Relaxed structures from a DFT study of interstitial O in In4AsP3 (P-43m)

They can include metastable forms and reference structures, such as a clean host or a free molecule. Learned potentials proposed many of the starting structures, and made any amorphous part.

A periodic cell (As6In24OP18, charge -2), relaxed in r2SCAN+rVV10:
49
Lattice="-5.9341 -5.9341 5.9341 -5.9341 5.9341 5.9341 -5.9341 0 -11.8683" pbc="T T T"
In -7.4 -1.46 -10.371
In -7.457 1.449 -7.407
P -8.88 -2.986 -6.079
P -8.916 2.975 -5.975
As -11.848 -0.022 -5.921
As -11.781 -5.844 -5.85
As -6.017 -0.088 -5.847
In -4.457 1.446 -4.401
In -10.363 1.57 -4.434
In -7.604 -1.686 -4.253
In -10.175 -4.25 -4.249
P -12.016 -2.987 -2.97
O -8.898 -2.96 -2.97
P -8.9 0.139 -2.971
P -11.884 2.973 -2.966
P -2.934 -0.001 -2.935
In -7.625 -4.251 -1.695
In -10.196 -1.686 -1.687
In -4.368 -1.522 -1.492
In -13.341 1.443 -1.537
In -7.434 1.567 -1.505
In -10.394 4.413 -1.459
As -11.783 -0.092 -0.093
As -5.949 -0.021 -0.013
P -8.883 2.974 0.03
P -8.919 -2.989 0.137
In -13.342 -1.524 1.453
In -7.447 -1.519 1.548
In -10.343 1.451 1.465
In -4.445 1.516 1.486
In -7.408 4.474 1.486
P -2.989 0.007 2.936
P -11.851 -2.96 2.961
P -5.933 -2.979 2.964
P -14.834 -0.154 2.964
P -8.878 0.01 2.99
P -11.717 2.948 2.962
P -5.934 2.984 2.964
In -10.401 -1.459 4.429
In -4.419 -1.519 4.38
In -7.419 1.512 4.445
In -7.406 -4.444 4.461
As -11.95 0.093 5.844
P -8.938 -2.964 5.888
P -8.864 2.971 5.971
In -7.499 -1.524 7.42
In -10.393 1.493 7.404
P -8.931 -0.002 8.863
In -10.39 -1.461 10.375

A periodic cell (As6In24OP18), relaxed in r2SCAN+rVV10:
49
Lattice="-5.9341 -5.9341 5.9341 -5.9341 5.9341 5.9341 -5.9341 0 -11.8683" pbc="T T T"
In -7.413 -1.459 -10.331
P -8.901 0.026 -8.875
In -7.661 1.557 -7.236
P -8.892 -2.905 -5.934
As -5.961 0.031 -5.95
P -9.054 3.039 -5.791
In -10.05 -4.763 -4.709
In -13.388 -1.517 -4.413
In -7.403 -1.485 -4.401
In -10.438 1.48 -4.355
O -11.441 -4.246 -3.244
P -14.836 0.01 -2.953
P -8.895 0.007 -2.957
P -2.932 -0.017 -2.977
P -5.863 2.907 -2.96
P -11.898 2.984 -2.931
P -12.091 -2.894 -2.695
In -7.413 -4.406 -1.511
In -10.348 -1.476 -1.478
In -4.404 -1.502 -1.509
In -13.389 1.535 -1.488
In -7.448 1.529 -1.506
In -10.378 4.481 -1.539
P -8.89 -2.971 -0.003
As -11.874 0.018 0.014
As -5.939 -0.01 -0.025
P -8.917 2.997 -0.022
In -10.323 -4.471 1.488
In -13.272 -1.591 1.521
In -7.437 -1.501 1.499
In -10.346 1.521 1.498
In -4.412 1.473 1.471
In -7.42 4.419 1.485
P -5.921 -2.958 2.944
P -5.936 2.912 2.911
P -14.687 -0.091 2.977
P -8.894 0.01 2.959
P -11.841 2.976 2.968
In -4.457 4.38 4.347
In -7.436 -4.394 4.397
In -10.344 -1.502 4.417
In -4.452 -1.487 4.409
In -7.446 1.522 4.433
As -5.955 5.878 5.823
P -8.895 -2.97 5.924
As -11.847 0.005 5.925
As -5.959 -0.006 5.94
P -8.879 2.996 5.954
In -10.338 1.512 7.435

A periodic cell (As6In24OP18, charge +2), relaxed in r2SCAN+rVV10:
49
Lattice="-5.9341 -5.9341 5.9341 -5.9341 5.9341 5.9341 -5.9341 0 -11.8683" pbc="T T T"
In -7.638 1.326 -7.286
P -8.82 -2.923 -5.985
As -5.866 0.011 -5.954
P -8.99 2.994 -5.918
As -11.931 -5.822 -5.811
In -10.042 -4.535 -4.522
In -7.359 -1.502 -4.444
In -10.418 1.511 -4.412
P -12.424 -2.966 -2.974
O -10.838 -2.97 -2.987
P -8.83 0.054 -3.046
P -5.916 2.948 -2.979
P -11.885 2.988 -2.974
P -2.973 -0.006 -2.946
In -13.359 1.486 -1.565
In -4.434 -1.523 -1.512
In -7.413 1.53 -1.498
In -10.346 4.396 -1.528
In -10.032 -1.412 -1.429
As -11.878 -0.1 -0.107
P -8.822 -3.018 0.034
As -5.94 -0.005 -0.002
P -8.91 2.95 -0.01
In -10.375 1.458 1.45
In -10.334 -4.425 1.531
In -13.338 -1.586 1.473
In -7.428 -1.478 1.536
In -1.559 -1.5 1.544
In -7.478 4.43 1.506
In -4.508 1.535 1.551
P -11.85 2.936 2.938
P -5.996 -2.978 2.99
P -14.74 -0.075 2.989
P -8.928 -0.003 2.957
P -3.087 -0.046 2.974
P -5.992 3.005 3.006
In -7.5 -4.401 4.448
In -4.503 -1.565 4.445
In -10.4 -1.482 4.408
In -13.316 1.488 4.42
In -7.494 1.523 4.418
In -4.534 4.488 4.482
P -8.998 -2.977 5.933
As -5.957 0.016 5.917
As -11.878 -0.016 5.951
P -8.919 2.976 5.952
In -7.664 -1.308 7.307
In -10.43 1.557 7.43
P -9.026 0.061 8.94

A periodic cell (As6In24OP18, charge -4), relaxed in r2SCAN+rVV10:
49
Lattice="-5.9341 -5.9341 5.9341 -5.9341 5.9341 5.9341 -5.9341 0 -11.8683" pbc="T T T"
In -7.575 1.782 -7.75
In -10.449 -1.412 -7.302
As -6.008 0.148 -6.072
P -8.846 -2.786 -5.922
P -9 2.832 -5.91
As -12.097 -0.177 -5.696
In -10.052 -4.61 -4.563
In -7.352 -1.383 -4.458
In -10.468 1.427 -4.394
In -13.406 4.365 -4.336
In -13.707 -2.017 -3.967
P -2.983 -0.005 -3.059
P -11.478 -3.063 -3.011
P -8.813 0.065 -2.96
P -11.908 2.899 -2.866
In -7.395 -4.442 -1.457
In -10.154 -1.546 -1.532
In -4.426 -1.459 -1.532
In -7.369 1.596 -1.546
In -10.411 4.421 -1.449
In -16.134 -1.21 -1.264
In -13.526 1.36 -1.314
O -14.763 0.036 0.025
As -11.659 -0.03 -0.046
As -5.889 0.08 0.012
P -8.854 2.991 0.018
P -8.787 -2.964 0.076
As -0.174 0.075 0.097
In -13.533 -1.354 1.27
In -10.402 -4.411 1.452
In -7.373 -1.443 1.538
In -10.287 1.509 1.51
In -7.365 4.393 1.544
In -4.348 1.637 1.569
P -11.911 -2.871 2.827
P -11.855 2.976 2.949
P -5.92 -2.929 3.013
P -3.047 -0.055 2.979
P -8.827 0.067 3
P -14.748 -0.087 3.138
P -5.834 3.063 3.087
In -10.384 -1.479 4.313
In -7.5 -4.426 4.375
In -7.298 1.505 4.507
P -8.963 -2.95 5.781
P -8.88 3.013 5.866
As -11.796 0.006 5.96
In -10.334 1.625 7.417
P -8.928 0.104 8.792

A periodic cell (As6In24OP18, charge -1, atomic moments summing to 0.6 μB), relaxed in r2SCAN+rVV10:
49
Lattice="-5.9341 -5.9341 5.9341 -5.9341 5.9341 5.9341 -5.9341 0 -11.8683" pbc="T T T"
In -7.406 -1.462 -10.349
In -7.467 1.444 -7.4
P -8.878 -2.992 -6.082
P -8.92 2.969 -5.965
As -11.805 -5.845 -5.865
As -5.998 -0.091 -5.859
As -11.855 -0.026 -5.926
In -4.455 1.445 -4.394
In -10.373 1.549 -4.44
In -10.187 -4.262 -4.259
In -7.602 -1.686 -4.26
P -12.026 -2.989 -2.967
O -8.91 -2.978 -2.978
P -8.897 0.126 -2.968
P -11.873 2.97 -2.968
P -2.92 0.003 -2.934
In -7.617 -4.26 -1.69
In -10.202 -1.687 -1.684
In -13.339 1.439 -1.551
In -4.363 -1.514 -1.494
In -7.423 1.551 -1.497
In -10.384 4.394 -1.46
As -11.798 -0.088 -0.077
As -5.942 -0.022 -0.008
P -8.872 2.973 0.027
P -8.917 -2.99 0.133
In -13.343 -1.548 1.456
In -7.448 -1.511 1.546
In -10.333 1.455 1.467
In -4.449 1.522 1.491
In -7.401 4.477 1.485
P -2.991 0.011 2.941
P -11.854 -2.965 2.966
P -5.93 -2.968 2.959
P -14.832 -0.152 2.959
P -8.88 0.01 2.991
P -11.718 2.953 2.963
P -5.934 2.994 2.974
In -10.406 -1.455 4.425
In -4.422 -1.514 4.381
In -7.42 1.515 4.443
In -7.416 -4.404 4.452
As -11.943 0.103 5.848
P -8.948 -2.957 5.893
P -8.857 2.979 5.966
In -7.506 -1.519 7.416
In -10.387 1.512 7.402
P -8.935 0.004 8.86
In -10.374 -1.459 10.375

A periodic cell (As6In24OP18, charge +1, atomic moments summing to 0.6 μB), relaxed in r2SCAN+rVV10:
49
Lattice="-5.9341 -5.9341 5.9341 -5.9341 5.9341 5.9341 -5.9341 0 -11.8683" pbc="T T T"
In -7.414 -1.495 -10.345
In -7.651 1.413 -7.27
As -5.907 0.016 -5.952
P -8.86 -2.924 -5.942
As -11.871 -0.032 -5.895
P -8.973 3.023 -5.87
In -10.035 -4.764 -4.698
In -7.392 -1.491 -4.406
In -10.386 1.483 -4.379
O -11.555 -4.067 -3.367
P -8.873 0.01 -2.967
P -2.931 -0.015 -2.964
P -5.878 2.905 -2.958
P -11.858 2.981 -2.958
P -12.111 -2.738 -2.731
In -7.396 -4.409 -1.51
In -4.392 -1.506 -1.501
In -13.346 1.528 -1.506
In -7.428 1.514 -1.49
In -10.342 4.433 -1.526
In -10.297 -1.439 -1.43
P -8.878 -2.984 0
As -11.858 0.03 0.031
As -5.936 -0.03 -0.017
P -8.896 2.975 -0.004
In -10.311 -4.456 1.509
In -13.267 -1.576 1.523
In -7.451 -1.496 1.506
In -10.335 1.528 1.526
In -4.445 1.471 1.479
In -7.426 4.414 1.504
P -5.943 2.902 2.938
P -5.947 -2.953 2.956
P -14.701 -0.086 2.99
P -8.899 -0.002 2.975
P -2.991 -0.016 2.961
P -11.834 2.983 2.973
In -7.427 -4.41 4.411
In -10.365 -1.504 4.417
In -4.455 -1.527 4.425
In -4.469 4.382 4.353
In -7.447 1.492 4.45
P -8.925 -2.995 5.917
As -11.855 -0.005 5.938
As -5.947 5.876 5.856
P -8.878 2.977 5.953
In -7.626 -1.429 7.407
In -10.381 1.542 7.428
P -8.957 0.063 8.939

A periodic cell (As6In24OP18, charge +1, atomic moments summing to 0.6 μB), relaxed in r2SCAN+rVV10:
49
Lattice="-5.9341 -5.9341 5.9341 -5.9341 5.9341 5.9341 -5.9341 0 -11.8683" pbc="T T T"
In -7.408 -1.465 -10.368
In -7.446 1.538 -7.46
In -10.307 -1.512 -7.438
As -5.949 -0.006 -5.975
As -11.792 0.056 -5.974
P -8.876 3.005 -5.961
P -8.87 -2.906 -5.881
In -10.329 -4.404 -4.439
In -7.408 -1.463 -4.387
In -10.315 1.563 -4.443
In -13.021 -1.167 -4.071
P -5.981 2.932 -3.05
P -8.91 0.017 -2.967
P -2.975 -0.025 -3.013
P -11.842 3 -2.983
P -11.757 -2.972 -2.88
P -14.795 0.128 -2.853
In -7.409 -4.418 -1.509
In -16.267 -1.49 -1.531
In -4.393 -1.528 -1.529
In -7.468 1.521 -1.53
In -10.339 4.443 -1.521
In -10.268 -1.509 -1.437
In -13.32 1.621 -1.428
As -6.011 -0.086 -0.075
P -8.854 -3.001 0.041
As -11.822 0.02 -0.005
P -8.89 2.972 -0.014
In -10.371 -4.461 1.465
In -13.382 -1.452 1.464
In -4.636 1.362 1.549
In -10.333 1.517 1.507
In -7.44 4.42 1.48
In -7.441 -1.546 1.554
P -2.966 0.031 2.936
P -5.877 -2.963 2.961
P -14.812 0.021 2.968
P -8.877 -0.009 2.988
P -11.843 2.964 2.963
P -5.946 2.985 2.968
In -7.405 -4.466 4.329
In -10.53 -1.446 4.287
In -7.444 1.532 4.453
P -9.177 -3.214 5.715
As -5.912 -5.902 5.913
P -8.869 3.002 5.942
As -11.841 0.016 5.965
O -8.546 -2.365 6.87
In -10.289 1.525 7.435

A periodic cell (As6In24OP18, charge +1, atomic moments summing to 0.6 μB), relaxed in r2SCAN+rVV10:
49
Lattice="-5.9341 -5.9341 5.9341 -5.9341 5.9341 5.9341 -5.9341 0 -11.8683" pbc="T T T"
P -8.851 -0.028 -8.869
In -10.316 -1.527 -7.424
In -7.39 1.449 -7.388
In -10.302 4.361 -7.447
P -8.866 -2.966 -5.917
As -5.875 -0.03 -5.89
P -8.875 2.913 -5.94
As -11.748 5.834 -5.871
In -10.284 -4.442 -4.418
In -7.42 -1.507 -4.4
In -10.352 1.495 -4.42
In -13.355 4.394 -4.404
In -13.146 -1.45 -4.231
P -14.819 -0.029 -2.967
P -8.883 0.005 -2.956
P -11.851 2.944 -2.954
P -5.952 2.929 -2.999
P -11.759 -3.044 -2.87
P -5.916 -2.952 -2.943
P -2.924 0.011 -2.922
In -7.456 -4.381 -1.488
In -10.313 -1.467 -1.452
In -4.408 -1.496 -1.489
In -13.364 1.501 -1.496
In -7.43 1.499 -1.48
In -10.345 4.447 -1.54
P -8.88 -2.942 0.039
As -11.875 0 0.015
As -5.9 0.01 0.028
P -8.878 3.013 -0.042
In -10.373 1.607 1.427
In -10.305 -4.429 1.527
In -13.388 -1.538 1.486
In -7.419 -1.504 1.543
In -7.442 4.405 1.525
In -4.431 1.482 1.608
P -8.9 0.114 2.848
P -5.877 -2.972 2.969
P -14.782 -0.002 2.975
P -5.944 2.957 3
In -10.648 -1.174 4.116
In -7.207 -4.566 4.411
In -7.472 1.487 4.443
O -9.064 -1.994 5.261
As -5.918 -0.018 5.915
P -8.88 2.973 5.938
As -11.923 0.054 5.982
P -8.582 -3.197 6.145
In -10.312 1.502 7.423

A periodic cell (As6In24OP18), relaxed in r2SCAN+rVV10:
49
Lattice="-5.9341 -5.9341 5.9341 -5.9341 5.9341 5.9341 -5.9341 0 -11.8683" pbc="T T T"
In -7.44 1.498 -7.484
In -10.378 -1.502 -7.409
As -5.899 0.014 -5.971
P -8.905 2.968 -5.994
As -11.838 -5.891 -5.928
P -8.887 -2.97 -5.933
In -7.423 -1.478 -4.466
In -10.365 1.533 -4.455
In -10.147 -4.599 -4.404
O -12.139 -2.453 -4.215
P -5.921 -2.932 -3.007
P -8.902 0.014 -3.012
P -2.913 0.004 -2.962
P -5.916 2.916 -3.049
P -11.857 3.003 -3.009
P -11.604 -3.181 -2.904
In -7.446 1.522 -1.551
In -7.399 -4.397 -1.542
In -10.291 -1.516 -1.499
In -4.426 -1.476 -1.531
In -13.349 1.561 -1.539
In -10.339 4.424 -1.534
As -11.844 0.014 -0.064
P -8.847 -2.972 0.007
As -5.939 0.025 -0.032
P -8.889 2.973 -0.025
In -13.297 -1.571 1.404
In -7.433 4.484 1.427
In -10.293 -4.462 1.49
In -7.43 -1.471 1.493
In -1.504 -1.47 1.475
In -10.368 1.525 1.468
In -4.429 1.519 1.489
P -8.916 0.029 2.926
P -5.928 3.04 2.874
P -5.939 -2.919 2.961
P -14.663 -0.13 2.983
P -2.985 -0.005 2.95
In -10.429 -1.494 4.318
In -7.47 1.629 4.301
In -7.413 -4.373 4.435
In -4.457 4.441 4.406
P -9.002 -2.947 5.828
As -5.944 0.166 5.787
As -11.829 0.043 5.891
P -8.905 3.003 5.908
In -7.739 -1.161 7.084
In -10.377 1.572 7.436
P -8.94 0.069 8.917

A periodic cell (As6In24OP18), relaxed in r2SCAN+rVV10:
49
Lattice="-5.9341 -5.9341 5.9341 -5.9341 5.9341 5.9341 -5.9341 0 -11.8683" pbc="T T T"
In -10.328 -1.509 -7.452
In -7.43 1.5 -7.481
P -8.869 -2.986 -5.967
P -8.847 3.03 -5.994
As -5.964 0 -5.921
In -10.672 1.849 -4.759
In -10.347 -4.417 -4.454
In -13.294 -1.464 -4.415
In -7.442 -1.547 -4.415
In -4.47 1.43 -4.334
O -10.175 0.357 -3.375
P -11.824 -2.97 -2.956
P -11.96 3.106 -2.992
P -2.974 -0.036 -2.912
P -5.95 2.968 -2.946
P -8.852 -0.242 -2.727
In -13.329 1.492 -1.567
In -4.445 -1.538 -1.482
In -7.46 1.512 -1.487
In -10.379 4.462 -1.513
In -10.308 -1.733 -1.297
As -11.852 -0.035 -0.038
As -5.942 -0.004 0.006
P -8.93 2.989 -0.008
P -8.834 -3.134 0.153
In -13.359 -1.471 1.525
In -7.417 -1.519 1.535
In -1.587 -1.411 1.476
In -10.388 1.502 1.467
In -4.451 1.559 1.473
In -7.469 4.451 1.497
P -8.949 -0.016 2.909
P -5.955 2.995 2.944
P -5.903 -2.976 2.972
P -14.842 0.012 2.962
P -3.02 0.057 2.95
P -11.861 2.937 2.973
In -7.513 1.513 4.324
In -7.431 -4.422 4.42
In -10.333 -1.529 4.433
In -13.352 1.469 4.428
As -6 0.019 5.792
P -8.85 -2.95 5.946
As -11.847 -0.028 5.929
P -8.899 2.959 5.924
In -10.357 1.508 7.418
P -8.88 0.015 8.858
In -10.348 -1.471 10.301
As -11.854 0.004 11.846

A periodic cell (As12In48OP36, charge +1, atomic moments summing to 0.6 μB), relaxed in r2SCAN+rVV10:
97
Lattice="5.9341 11.8683 5.9341 5.9341 5.9341 -11.8683 -5.9341 11.8683 -5.9341" pbc="T T T"
P 2.964 11.878 -14.828
In 1.469 16.333 -13.398
In 4.414 25.254 -13.356
In 4.385 13.377 -13.331
P 2.973 8.9 -11.873
P 2.931 14.874 -11.868
As -0.039 17.846 -11.883
P 2.96 20.759 -11.862
As 5.924 23.741 -11.858
As 5.914 11.866 -11.842
As 5.919 17.814 -11.85
In 1.486 13.397 -10.38
In -1.517 16.305 -10.371
In 4.412 16.3 -10.356
In 1.485 19.309 -10.355
In 7.44 19.309 -10.355
In 4.421 22.223 -10.359
In 4.345 10.404 -10.337
In 7.43 13.374 -10.345
O 6.262 7.724 -9.338
P 2.97 5.971 -8.876
P 0 8.909 -8.904
P 2.922 11.921 -8.88
P 8.886 11.871 -8.879
P 5.929 14.847 -8.895
P -0.006 14.851 -8.926
P 2.951 17.807 -8.897
P 8.903 17.809 -8.895
P 5.929 20.767 -8.899
P 2.956 23.734 -8.902
P 5.928 26.707 -8.902
P 5.688 9.023 -8.668
In -1.495 13.389 -7.482
In 7.443 22.22 -7.453
In 1.459 10.402 -7.437
In 7.43 10.39 -7.379
In 4.414 13.401 -7.431
In 1.493 16.291 -7.448
In 7.443 16.302 -7.435
In 4.424 19.305 -7.445
In 1.499 22.227 -7.438
In 4.421 25.237 -7.446
In 4.215 7.495 -7.25
P -2.937 14.863 -5.967
As 0.002 5.934 -5.927
As -0.034 11.891 -5.92
As 5.906 11.9 -5.902
P 2.954 14.849 -5.926
P 8.907 14.865 -5.91
As -0.023 17.784 -5.942
As 5.935 17.809 -5.931
P 2.964 20.765 -5.941
As 5.94 23.734 -5.948
P 2.822 8.988 -5.794
In -4.129 13.034 -4.727
In 1.51 19.272 -4.464
In -1.44 10.27 -4.429
In 4.407 10.395 -4.376
In 1.5 13.379 -4.426
In 7.44 13.397 -4.412
In -1.514 16.3 -4.397
In 4.426 16.299 -4.426
In 10.382 16.339 -4.4
In 7.439 19.316 -4.424
In 4.433 22.226 -4.448
In 1.461 7.397 -4.345
P 5.918 8.906 -2.957
P -2.86 11.774 -2.963
P 0.001 14.843 -2.959
P 5.931 14.848 -2.956
P 2.969 17.801 -2.968
P -0.014 20.708 -3.02
P 2.975 23.726 -2.981
P 2.967 5.918 -2.94
P 0.006 8.87 -2.897
P 2.948 11.901 -2.928
In 1.524 22.134 -1.6
In 1.469 4.423 -1.5
In 4.412 7.446 -1.493
In 1.5 10.374 -1.478
In -1.503 13.383 -1.513
In 4.419 13.4 -1.485
In 1.501 16.31 -1.501
In 7.44 16.299 -1.506
In 4.436 19.3 -1.515
As 0.006 23.626 -0.131
P 2.958 8.904 0.017
As 5.927 11.873 0.001
P 8.901 14.836 -0.004
P 2.955 14.853 0.014
P 2.978 20.752 -0.011
In 4.424 10.363 1.514
In 7.445 13.366 1.501
In 4.417 16.306 1.51
In 1.505 19.314 1.505
P 5.936 14.839 2.953
In 4.442 13.384 4.42

A periodic cell (As12In48OP36, charge -2), relaxed in r2SCAN+rVV10:
97
Lattice="5.9341 11.8683 5.9341 5.9341 5.9341 -11.8683 -5.9341 11.8683 -5.9341" pbc="T T T"
In 1.496 16.236 -13.369
P 2.976 14.812 -11.851
As 0.01 17.8 -11.877
P 2.955 20.754 -11.72
In 4.387 10.359 -10.372
In 1.513 13.368 -10.354
In -1.497 16.301 -10.362
In 4.448 16.334 -10.396
In 1.495 19.286 -10.298
In 4.428 22.229 -10.32
P 0.013 8.9 -8.906
P 5.791 8.886 -8.896
P 2.963 11.873 -8.893
P 0.02 14.838 -8.915
P 5.916 14.856 -8.909
P 2.961 17.762 -8.876
P 5.947 20.75 -8.897
P 2.947 23.739 -8.885
P 5.907 26.676 -8.906
In 7.615 10.181 -7.616
In -1.491 13.355 -7.496
In 4.421 19.293 -7.452
In 7.443 22.215 -7.452
In 4.374 7.422 -7.428
In 1.509 10.367 -7.432
In 4.485 13.335 -7.43
In 1.477 16.303 -7.389
In 7.448 16.285 -7.446
In 1.495 22.209 -7.444
In 4.407 25.233 -7.435
P -2.958 14.821 -6.078
As 6.028 11.769 -6.025
P 2.996 14.809 -5.965
P 8.896 20.752 -5.955
P 2.962 2.965 -5.922
P 2.956 8.904 -5.915
As -0.007 11.865 -5.924
P 8.905 14.853 -5.904
As 5.937 17.794 -5.934
P 2.956 20.74 -5.94
As 5.938 23.725 -5.939
As -5.836 11.957 -5.837
As -0.09 17.702 -5.839
In 4.48 10.37 -4.457
In 7.413 13.333 -4.472
In 10.398 16.336 -4.452
In 1.464 19.267 -4.455
In 1.517 7.434 -4.422
In -1.499 10.302 -4.439
In 1.57 13.352 -4.439
In 4.425 16.275 -4.441
In 7.448 19.3 -4.431
In 4.422 22.202 -4.448
In -1.679 16.115 -4.251
In -4.241 13.555 -4.245
P 2.977 5.939 -2.971
P 0.019 8.877 -2.96
P -2.967 11.715 -2.968
P 2.992 11.828 -2.973
O -2.964 14.837 -2.965
P 0.15 14.821 -2.975
P 5.928 14.806 -2.979
P 2.985 17.805 -2.986
P 8.881 17.77 -2.963
P 0.031 20.788 -2.963
P 2.972 23.704 -2.988
P 5.903 8.875 -2.937
In -1.689 13.555 -1.688
In 1.499 4.425 -1.547
In -1.497 7.432 -1.499
In 1.473 10.4 -1.488
In 4.419 13.359 -1.513
In 1.551 16.296 -1.504
In 7.422 16.267 -1.514
In 4.436 19.3 -1.527
In -1.5 19.361 -1.501
In 1.483 22.271 -1.471
In 4.44 7.4 -1.449
As -0.095 11.953 -0.096
As 0.011 5.92 0.01
P 2.959 8.922 -0.019
As 5.934 11.859 0.004
P 2.973 14.816 0.014
As -0.012 17.785 -0.012
As 5.932 17.791 0.004
P 2.963 20.742 -0.028
In 1.501 7.491 1.5
In 4.423 10.35 1.513
In 1.472 13.326 1.471
In 7.439 13.365 1.514
In 4.419 16.28 1.509
In 1.494 19.298 1.493
P 2.969 6.073 2.968
P 2.967 11.864 2.967
P 5.915 14.818 2.962
P 2.967 17.801 2.966
In 4.46 13.325 4.459

A periodic cell (As12In48OP36), relaxed in r2SCAN+rVV10:
97
Lattice="5.9341 11.8683 5.9341 5.9341 5.9341 -11.8683 -5.9341 11.8683 -5.9341" pbc="T T T"
In 4.41 13.384 -13.383
In 1.507 16.31 -13.393
As -0.101 17.823 -12.005
As 0 11.869 -11.867
P 2.953 14.846 -11.874
As 5.917 17.782 -11.853
P 3.003 20.811 -11.906
P -2.923 14.858 -11.828
In 1.173 19.629 -10.669
In 4.423 10.371 -10.384
In 1.505 13.379 -10.36
In 7.425 19.304 -10.359
In -1.443 16.34 -10.328
In 4.438 16.251 -10.337
In 4.435 22.249 -10.341
O 1.715 18.158 -9.31
P 5.928 8.912 -8.922
P 2.966 11.866 -8.909
P 0.034 14.84 -8.871
P 5.959 14.802 -8.891
P 5.925 20.765 -8.892
P 8.894 23.738 -8.906
P 2.974 23.751 -8.892
P 5.931 26.706 -8.903
P 3.032 17.557 -8.661
In 4.337 7.462 -7.539
In 1.483 10.367 -7.463
In 7.449 10.38 -7.48
In -1.51 13.381 -7.454
In 4.45 13.337 -7.439
In 7.447 16.287 -7.441
In 4.422 19.305 -7.423
In 7.436 22.233 -7.446
In 1.498 22.253 -7.448
In 4.431 25.257 -7.425
In 1.565 16.082 -7.234
P 2.943 8.917 -5.957
As 0.026 17.768 -5.955
As 0.002 5.931 -5.932
As 5.95 11.847 -5.927
As -0.017 11.864 -5.943
P -2.97 14.842 -5.944
P 8.9 14.827 -5.934
As 5.921 17.775 -5.934
P 2.946 20.773 -5.944
P 8.893 20.767 -5.943
P 3.034 14.669 -5.777
In 7.408 19.311 -4.455
In 1.507 7.448 -4.436
In -1.509 10.352 -4.435
In 4.325 10.447 -4.44
In -4.434 13.381 -4.445
In 7.439 13.374 -4.422
In -1.508 16.303 -4.44
In 4.447 16.276 -4.385
In 10.358 16.293 -4.433
In 1.499 19.294 -4.437
In 4.406 22.236 -4.442
In 1.448 13.314 -4.345
P -0.001 2.971 -2.97
P 2.968 5.942 -2.972
P -0.002 8.898 -2.967
P 5.831 9.033 -2.977
P -2.97 11.87 -2.988
P -0.023 14.847 -2.95
P -2.956 17.81 -2.981
P 2.965 17.797 -2.966
P 8.845 17.785 -3.014
P 0.004 20.763 -2.97
P 5.911 20.77 -2.985
P 2.961 23.738 -2.965
P 2.919 11.87 -2.891
P 5.953 14.82 -2.931
In 1.505 4.434 -1.515
In 4.469 7.421 -1.541
In 1.497 10.318 -1.463
In -1.507 13.347 -1.515
In 4.426 13.374 -1.48
In 1.505 16.294 -1.501
In 7.461 16.284 -1.476
In -1.506 19.312 -1.509
In 4.427 19.302 -1.509
In 1.505 22.226 -1.509
As -0.004 5.945 -0.016
P 2.999 8.867 0
As 5.938 11.872 0.021
P 2.957 14.836 0.012
As -0.002 17.805 -0.001
P 2.966 20.763 -0.005
In 1.519 7.431 1.495
In 4.425 10.356 1.51
In 7.453 13.391 1.507
In 4.424 16.299 1.508
In 1.502 19.313 1.504
P 2.962 11.867 2.964
In 4.423 13.377 4.419
As 5.927 11.866 5.925

A periodic cell (As12In48OP36), relaxed in r2SCAN+rVV10:
97
Lattice="5.9341 11.8683 5.9341 5.9341 5.9341 -11.8683 -5.9341 11.8683 -5.9341" pbc="T T T"
P 2.972 11.875 -14.827
P 0.002 14.839 -14.827
P 2.984 17.771 -14.797
In 4.418 13.4 -13.376
In 1.486 16.274 -13.328
As 0 17.938 -11.981
P 2.986 20.765 -11.853
As 0.038 11.884 -11.836
P 2.959 14.81 -11.829
As 5.945 17.799 -11.849
In -1.803 16.617 -10.694
In 4.517 10.311 -10.42
In 4.433 16.282 -10.352
In 1.502 19.316 -10.357
In 4.442 22.236 -10.351
In 1.712 13.179 -10.297
O -0.279 15.331 -10.119
P 6.01 8.898 -8.957
P 0.007 8.903 -8.899
P 5.947 14.82 -8.894
P 2.957 17.788 -8.908
P 0.013 20.782 -8.893
P 5.941 20.769 -8.894
P 3.006 23.742 -8.866
P 3.126 11.711 -8.836
P 0.26 14.605 -8.811
In 4.421 7.531 -7.536
In 4.418 19.306 -7.458
In 1.507 10.345 -7.416
In 7.469 10.346 -7.445
In 4.479 13.346 -7.413
In -1.504 13.361 -7.446
In 1.563 16.264 -7.398
In 7.45 16.288 -7.438
In 1.524 22.235 -7.432
In 7.438 22.24 -7.439
In 4.453 25.275 -7.397
As -0.009 5.942 -5.93
P -2.963 8.909 -5.938
P 2.97 8.885 -5.924
As 5.987 11.842 -5.909
As -5.927 11.867 -5.937
As -0.005 11.864 -5.923
P -2.956 14.819 -5.934
P 3.009 14.797 -5.908
P 8.913 14.834 -5.924
As 0.024 17.784 -5.933
As 5.929 17.8 -5.948
P 2.982 20.767 -5.929
P 8.908 20.77 -5.944
In 1.477 7.469 -4.411
In -1.509 10.362 -4.42
In 4.435 10.356 -4.428
In -4.38 13.327 -4.428
In 1.52 13.357 -4.42
In 7.475 13.366 -4.405
In -1.493 16.285 -4.432
In 4.428 16.298 -4.434
In 10.368 16.305 -4.42
In 1.514 19.309 -4.428
In 7.433 19.317 -4.448
In 4.443 22.238 -4.43
P -0.006 8.92 -2.955
P 2.973 11.85 -2.956
P 0.013 14.823 -2.969
P 5.911 14.817 -2.997
P -2.947 17.794 -2.964
P 2.971 17.796 -2.966
P 8.891 17.82 -2.984
P 0.006 20.765 -2.967
P 2.965 23.739 -2.977
P 2.935 5.974 -2.928
In 7.367 16.316 -1.579
In 1.507 4.403 -1.503
In 4.463 7.446 -1.495
In 1.512 10.357 -1.489
In -1.493 13.37 -1.499
In 4.427 13.369 -1.506
In 1.508 16.293 -1.505
In -1.496 19.31 -1.503
In 4.426 19.315 -1.509
In 1.509 22.231 -1.516
P 8.79 14.846 -0.083
As 0.018 5.954 -0.032
P 2.978 8.884 0.003
As 5.936 11.864 0.005
P 2.975 14.834 0
As 0.016 17.809 0.011
In 1.521 7.429 1.513
In 4.431 10.352 1.507
In 1.516 13.382 1.515
In 7.429 13.383 1.508
In 4.423 16.302 1.51
In 1.519 19.324 1.517
P 2.972 11.856 2.964
P 5.926 14.833 2.97
In 4.424 13.365 4.421
